Relaxed point defects in CuHf2N3 (R-3m)

Each is one defect in a periodic cell, named by the atoms that it adds and removes. Nearby atoms may have rearranged, and its site needn't be the most stable one. Unless it was free, the lattice is the bulk crystal's, which may come from another functional.

One N vacancy (Cu16Hf32N47, net moment 0.6 μB), relaxed in r2SCAN:
95
Lattice="6.5509 -3.7822 -8.3188 0 7.5643 -8.3188 0 0 24.9564" pbc="T T T"
N 4.912 -0.947 -6.469
N 3.27 1.888 -6.468
N 1.636 4.727 -6.469
Hf 4.876 -2.815 -5.566
Hf 3.274 0.001 -5.575
Hf 1.638 2.835 -5.575
Hf 4.913 2.836 -5.585
Hf 0 5.631 -5.566
N 3.302 -1.907 -4.17
N 4.908 0.942 -4.154
N 0 3.813 -4.17
N 3.269 3.779 -4.154
N 1.628 0.94 -4.136
Hf 4.91 -0.948 -2.732
Hf 3.275 1.891 -2.721
Hf 1.634 4.726 -2.732
N 4.92 -2.841 -1.85
N 0 5.682 -1.85
N 3.276 -0.004 -1.836
N 1.634 2.839 -1.836
N 4.915 2.838 -1.84
Cu 4.96 -2.864 -0.001
Cu 3.148 0.051 0.01
Cu 1.619 2.701 0.01
Cu 4.916 2.838 0.008
Cu 0 5.728 -0.001
Cu 0 0 0.318
N 4.914 -2.837 1.849
N 3.275 0.002 1.85
N 1.639 2.835 1.85
N 0 5.674 1.849
N 4.915 2.838 1.857
Hf 3.274 -1.89 2.737
Hf 4.915 0.946 2.744
Hf 0 3.78 2.737
Hf 3.277 3.783 2.744
Hf 1.675 0.967 2.752
N 1.626 -0.939 4.128
N 0 1.878 4.128
N 3.248 1.876 4.149
N 4.913 -0.939 4.165
N 1.643 4.724 4.165
Hf 4.911 -2.835 5.592
Hf 0 0 5.553
Hf 3.275 0.004 5.587
Hf 1.641 2.834 5.587
Hf 4.936 2.85 5.625
Hf 0 5.671 5.592
N 3.27 -1.888 6.476
N 1.63 0.941 6.468
N 4.909 0.947 6.482
N 0 3.776 6.476
N 3.275 3.778 6.482
Cu 3.279 -1.893 8.323
Cu 1.591 0.918 8.318
Cu 5.021 1.03 8.329
Cu 0 3.787 8.323
Cu 3.402 3.833 8.329
N 3.281 -1.894 10.17
N 1.637 0.945 10.167
N 4.915 0.945 10.169
N 0 3.789 10.17
N 3.276 3.784 10.169
Hf 1.638 -0.946 11.053
Hf 4.913 -0.947 11.063
Hf 0 1.892 11.053
Hf 3.277 1.892 11.056
Hf 1.636 4.728 11.063
N 4.925 2.843 12.447
N 4.923 -2.842 12.502
N 0 0 12.482
N 3.282 -0.003 12.484
N 1.638 2.844 12.484
N 0 5.684 12.502
Hf 3.276 -1.892 13.916
Hf 1.64 0.947 13.911
Hf 4.917 0.944 13.906
Hf 0 3.783 13.916
Hf 3.276 3.787 13.906
N 1.636 -0.944 14.797
N 4.917 -0.943 14.801
N 0 1.889 14.797
N 3.281 1.894 14.795
N 1.642 4.729 14.801
Cu 4.932 -1.081 16.648
Cu 1.635 -0.944 16.646
Cu 0 1.888 16.646
Cu 3.272 1.889 16.641
Cu 1.53 4.812 16.648
N 1.636 -0.945 18.495
N 0 1.889 18.495
Hf 0 0 19.392
Hf 1.614 -0.932 22.263
Hf 0 1.864 22.263
N 0 0 23.238
